Relaxed structures: Fddd TiSi2(010) on P63/mmc AuSn(10-10)

7 cells of TiSi2(010) on 6 of AuSn(10-10), with [001] along [1-210]; the film is strained by +1.9% and +0.2% in the plane and −0.1% along its normal. The learned potential PET-MAD placed the film on the substrate, for up to three pairs of terminations. DFT then relaxed up to 6 Å on each side of the interface, with the rest of the substrate held and the rest of the film rigid, and the same atoms of each slab alone.

The interface (48 Au, 84 Si, 48 Sn and 42 Ti atoms), relaxed in r2SCAN+rVV10:
222
Lattice="-8.6686 0 0 -4.3343 -16.7565 0 0 0 40.32" pbc="T T F"
Sn -8.649 -15.361 7.212
Sn -4.315 -15.361 7.212
Sn -8.649 -9.776 7.212
Sn -4.315 -9.776 7.212
Sn -8.649 -4.191 7.212
Sn -4.315 -4.191 7.212
Au -10.816 -13.956 8.354
Au -6.482 -13.956 8.354
Au -10.818 -11.181 8.362
Au -6.484 -11.181 8.362
Au -10.816 -8.371 8.354
Au -6.482 -8.371 8.354
Au -6.484 -5.596 8.362
Au -2.15 -5.596 8.362
Au -6.482 -2.785 8.354
Au -2.148 -2.785 8.354
Au -6.484 -0.011 8.362
Au -2.15 -0.011 8.362
Sn -8.65 -12.568 9.468
Sn -4.316 -12.568 9.468
Sn -8.65 -6.983 9.468
Sn -4.316 -6.983 9.468
Sn -8.65 -1.397 9.468
Sn -4.316 -1.397 9.468
Sn -10.835 -15.359 10.85
Sn -6.501 -15.359 10.85
Sn -10.835 -9.774 10.85
Sn -6.501 -9.774 10.85
Sn -6.501 -4.188 10.85
Sn -2.167 -4.188 10.85
Au -8.669 -13.964 12.009
Au -4.334 -13.964 12.009
Au -8.669 -11.171 12.009
Au -4.334 -11.171 12.009
Au -8.669 -8.378 12.009
Au -4.334 -8.378 12.009
Au -8.669 -5.585 12.009
Au -4.334 -5.585 12.009
Au -8.669 -2.793 12.009
Au -4.334 -2.793 12.009
Au -4.334 0 12.009
Au 0 0 12.009
Sn -10.836 -12.567 13.26
Sn -6.501 -12.567 13.26
Sn -6.501 -6.982 13.26
Sn -2.167 -6.982 13.26
Sn -6.501 -1.396 13.26
Sn -2.167 -1.396 13.26
Sn -8.669 -15.36 14.511
Sn -4.334 -15.36 14.511
Sn -8.669 -9.775 14.511
Sn -4.334 -9.775 14.511
Sn -8.669 -4.189 14.511
Sn -4.334 -4.189 14.511
Au -6.502 -13.94 15.652
Au -10.829 -8.376 15.668
Au -6.529 -5.6 15.66
Au -2.175 -2.772 15.716
Au -6.481 -0.02 15.673
Au -10.845 -13.978 15.778
Au -10.851 -11.16 15.818
Au -6.474 -8.393 15.764
Au -2.137 -5.583 15.76
Au -6.574 -16.735 15.918
Au -6.613 -11.192 15.872
Au -6.45 -2.783 15.855
Sn -4.361 -12.539 16.926
Sn -8.651 -7.133 16.942
Sn -4.329 -6.945 16.949
Sn -8.68 -1.39 16.881
Sn -8.756 -12.637 17.171
Sn -4.327 -1.374 17.241
Sn -11.01 -15.49 18.228
Sn -6.416 -15.077 18.211
Sn -6.922 -4.302 18.151
Sn -1.935 -4.17 18.206
Sn -6.353 -9.758 18.251
Sn -10.645 -9.522 18.253
Au -4.507 -5.201 19.081
Au -4.118 -8.363 19.391
Au -8.974 -6.139 19.423
Au -8.315 -1.064 19.481
Sn -11.966 -12.871 19.617
Au -9.509 -11.46 19.738
Au -8.571 -14.11 19.828
Au -3.567 -2.654 19.796
Au -4.894 -0.031 19.822
Au -8.42 -8.882 20.109
Sn -6.712 -12.078 20.355
Sn -6.34 -7.078 20.428
Au -4.303 -15.297 20.531
Sn -2.202 -0.304 20.517
Au -8.649 -3.691 20.631
Sn -6.178 -2.4 20.565
Au -4.355 -10.713 20.856
Sn -2.755 -6.244 20.931
Si -11.038 -16.491 21.727
Si -6.422 -14.443 21.794
Si -10.081 -12.898 21.789
Si -1.983 -2.84 21.781
Si -6.449 -9.608 21.895
Si -10.067 -8.386 21.881
Si -6.555 -4.835 21.908
Ti -8.653 -15.591 22.4
Ti -4.259 -13.225 22.423
Ti -8.632 -10.78 22.448
Ti -4.252 -8.45 22.442
Ti -8.675 -6.097 22.384
Ti -4.334 -3.743 22.43
Ti -8.649 -1.318 22.405
Si -6.5 -12.076 23.24
Si -10.871 -14.523 23.337
Si -6.459 -7.268 23.265
Si -2.126 -4.905 23.303
Si -6.477 -2.463 23.313
Si -2.162 -0.116 23.267
Si -10.915 -9.81 23.415
Si -4.339 -15.668 23.647
Si -4.357 -10.885 23.595
Si -4.319 -1.285 23.645
Si -8.598 -13.227 23.727
Si -4.306 -6.096 23.67
Si -8.635 -3.705 23.687
Si -8.571 -8.428 23.797
Ti -6.484 -14.464 24.443
Ti -10.82 -12.082 24.443
Ti -2.154 -2.498 24.446
Ti -6.473 -9.674 24.49
Ti -2.145 -7.298 24.453
Ti -6.474 -4.883 24.494
Ti -6.483 -0.108 24.454
Si -8.649 -15.664 25.191
Si -4.319 -13.268 25.201
Si -8.65 -10.876 25.211
Si -4.313 -8.477 25.212
Si -8.652 -6.077 25.201
Si -4.316 -3.682 25.202
Si -8.659 -1.293 25.192
Si -10.812 -14.468 25.828
Si -6.484 -12.074 25.805
Si -6.479 -7.274 25.815
Si -2.156 -4.88 25.815
Si -6.485 -2.488 25.827
Si -2.147 -0.092 25.81
Si -10.814 -9.676 25.854
Ti -4.315 -15.662 26.491
Ti -8.652 -13.27 26.496
Ti -4.319 -10.878 26.496
Ti -8.649 -8.475 26.504
Ti -4.314 -6.085 26.496
Ti -8.651 -3.69 26.505
Ti -4.312 -1.295 26.477
Si -6.477 -14.46 27.256
Si -10.811 -12.067 27.256
Si -6.477 -9.673 27.256
Si -2.142 -7.279 27.256
Si -6.477 -4.885 27.256
Si -2.142 -2.491 27.256
Si -6.477 -0.098 27.256
Si -8.643 -15.658 27.862
Si -4.309 -13.265 27.862
Si -8.643 -10.871 27.862
Si -4.309 -8.477 27.862
Si -8.643 -6.083 27.862
Si -4.309 -3.689 27.862
Si -8.643 -1.296 27.862
Ti -10.811 -14.459 28.582
Ti -6.476 -12.066 28.582
Ti -10.811 -9.672 28.582
Ti -6.476 -7.278 28.582
Ti -2.142 -4.884 28.582
Ti -6.476 -2.49 28.582
Ti -2.142 -0.097 28.582
Si -4.309 -15.655 29.273
Si -8.643 -13.262 29.273
Si -4.309 -10.868 29.273
Si -8.643 -8.474 29.273
Si -4.309 -6.08 29.273
Si -8.643 -3.687 29.273
Si -4.309 -1.293 29.273
Si -6.471 -14.473 29.849
Si -10.806 -12.079 29.849
Si -6.471 -9.685 29.849
Si -2.137 -7.291 29.849
Si -6.471 -4.897 29.849
Si -2.137 -2.504 29.849
Si -6.471 -0.11 29.849
Ti -8.651 -15.657 30.601
Ti -4.317 -13.264 30.601
Ti -8.651 -10.87 30.601
Ti -4.317 -8.476 30.601
Ti -8.651 -6.082 30.601
Ti -4.317 -3.688 30.601
Ti -8.651 -1.295 30.601
Si -10.801 -14.45 31.413
Si -6.466 -12.056 31.413
Si -10.801 -9.662 31.413
Si -6.466 -7.268 31.413
Si -2.132 -4.875 31.413
Si -6.466 -2.481 31.413
Si -2.132 -0.087 31.413
Si -4.332 -15.738 31.761
Si -8.667 -13.344 31.761
Si -4.332 -10.95 31.761
Si -8.667 -8.557 31.761
Si -4.332 -6.163 31.761
Si -8.667 -3.769 31.761
Si -4.332 -1.375 31.761
Ti -6.422 -14.441 32.592
Ti -10.757 -12.047 32.592
Ti -6.422 -9.654 32.592
Ti -2.088 -7.26 32.592
Ti -6.422 -4.866 32.592
Ti -2.088 -2.472 32.592
Ti -6.422 -0.079 32.592
Si -8.161 -16.308 33.183
Si -3.827 -13.914 33.183
Si -8.161 -11.52 33.183
Si -3.827 -9.127 33.183
Si -8.161 -6.733 33.183
Si -3.827 -4.339 33.183
Si -8.161 -1.945 33.183

The strained slab of Fddd TiSi2(010) alone (84 Si and 42 Ti atoms), relaxed in r2SCAN+rVV10:
126
Lattice="-8.6686 0 0 -4.3343 -16.7565 0 0 0 25.6" pbc="T T F"
Si -6.167 -14.77 7.143
Si -10.501 -12.376 7.143
Si -6.167 -9.983 7.143
Si -10.501 -7.589 7.143
Si -6.167 -5.195 7.143
Si -1.832 -2.801 7.143
Si -6.166 -0.407 7.143
Ti -8.565 -15.63 7.725
Ti -4.231 -13.237 7.725
Ti -8.565 -10.843 7.725
Ti -4.231 -8.449 7.725
Ti -8.565 -6.055 7.725
Ti -4.231 -3.661 7.725
Ti -8.565 -1.268 7.725
Si -10.812 -14.551 8.371
Si -6.477 -12.157 8.371
Si -10.812 -9.764 8.371
Si -6.477 -7.37 8.371
Si -2.143 -4.976 8.371
Si -6.477 -2.582 8.371
Si -2.143 -0.188 8.371
Si -4.346 -15.625 8.856
Si -8.68 -13.232 8.856
Si -4.346 -10.838 8.856
Si -8.68 -8.444 8.856
Si -4.346 -6.05 8.856
Si -8.68 -3.656 8.856
Si -4.346 -1.262 8.856
Ti -6.513 -14.455 9.757
Ti -10.847 -12.061 9.757
Ti -6.513 -9.667 9.757
Ti -2.179 -7.273 9.757
Ti -6.513 -4.879 9.757
Ti -2.179 -2.486 9.757
Ti -6.513 -0.092 9.757
Si -8.656 -15.678 10.452
Si -4.322 -13.284 10.452
Si -8.656 -10.89 10.452
Si -4.322 -8.497 10.452
Si -8.656 -6.103 10.452
Si -4.322 -3.709 10.452
Si -8.656 -1.315 10.452
Si -10.831 -14.469 11.007
Si -6.497 -12.075 11.007
Si -10.831 -9.681 11.007
Si -6.496 -7.288 11.007
Si -2.162 -4.894 11.007
Si -6.496 -2.5 11.007
Si -2.162 -0.106 11.007
Ti -4.334 -15.666 11.709
Ti -8.669 -13.272 11.709
Ti -4.334 -10.878 11.709
Ti -8.669 -8.485 11.709
Ti -4.334 -6.091 11.709
Ti -8.669 -3.697 11.709
Ti -4.334 -1.303 11.709
Si -6.5 -14.468 12.499
Si -10.834 -12.074 12.499
Si -6.5 -9.681 12.499
Si -2.166 -7.287 12.499
Si -6.5 -4.893 12.499
Si -2.166 -2.499 12.499
Si -6.5 -0.106 12.499
Si -8.667 -15.666 13.106
Si -4.333 -13.273 13.106
Si -8.667 -10.879 13.106
Si -4.333 -8.485 13.106
Si -8.667 -6.091 13.106
Si -4.333 -3.697 13.106
Si -8.667 -1.304 13.106
Ti -10.834 -14.467 13.826
Ti -6.5 -12.074 13.826
Ti -10.834 -9.68 13.826
Ti -6.5 -7.286 13.826
Ti -2.166 -4.892 13.826
Ti -6.5 -2.498 13.826
Ti -2.166 -0.105 13.826
Si -4.332 -15.663 14.517
Si -8.667 -13.27 14.517
Si -4.332 -10.876 14.517
Si -8.667 -8.482 14.517
Si -4.332 -6.088 14.517
Si -8.667 -3.695 14.517
Si -4.332 -1.301 14.517
Si -6.495 -14.48 15.093
Si -10.829 -12.087 15.093
Si -6.495 -9.693 15.093
Si -2.161 -7.299 15.093
Si -6.495 -4.905 15.093
Si -2.161 -2.511 15.093
Si -6.495 -0.118 15.093
Ti -8.675 -15.665 15.845
Ti -4.341 -13.271 15.845
Ti -8.675 -10.878 15.845
Ti -4.341 -8.484 15.845
Ti -8.675 -6.09 15.845
Ti -4.341 -3.696 15.845
Ti -8.675 -1.303 15.845
Si -10.824 -14.458 16.657
Si -6.49 -12.064 16.657
Si -10.824 -9.67 16.657
Si -6.49 -7.276 16.657
Si -2.156 -4.882 16.657
Si -6.49 -2.489 16.657
Si -2.156 -0.095 16.657
Si -4.356 -15.746 17.004
Si -8.69 -13.352 17.004
Si -4.356 -10.958 17.004
Si -8.69 -8.565 17.004
Si -4.356 -6.171 17.004
Si -8.69 -3.777 17.004
Si -4.356 -1.383 17.004
Ti -6.446 -14.449 17.836
Ti -10.78 -12.055 17.836
Ti -6.446 -9.662 17.836
Ti -2.112 -7.268 17.836
Ti -6.446 -4.874 17.836
Ti -2.112 -2.48 17.836
Ti -6.446 -0.086 17.836
Si -8.185 -16.316 18.427
Si -3.851 -13.922 18.427
Si -8.185 -11.528 18.427
Si -3.851 -9.135 18.427
Si -8.185 -6.741 18.427
Si -3.851 -4.347 18.427
Si -8.185 -1.953 18.427
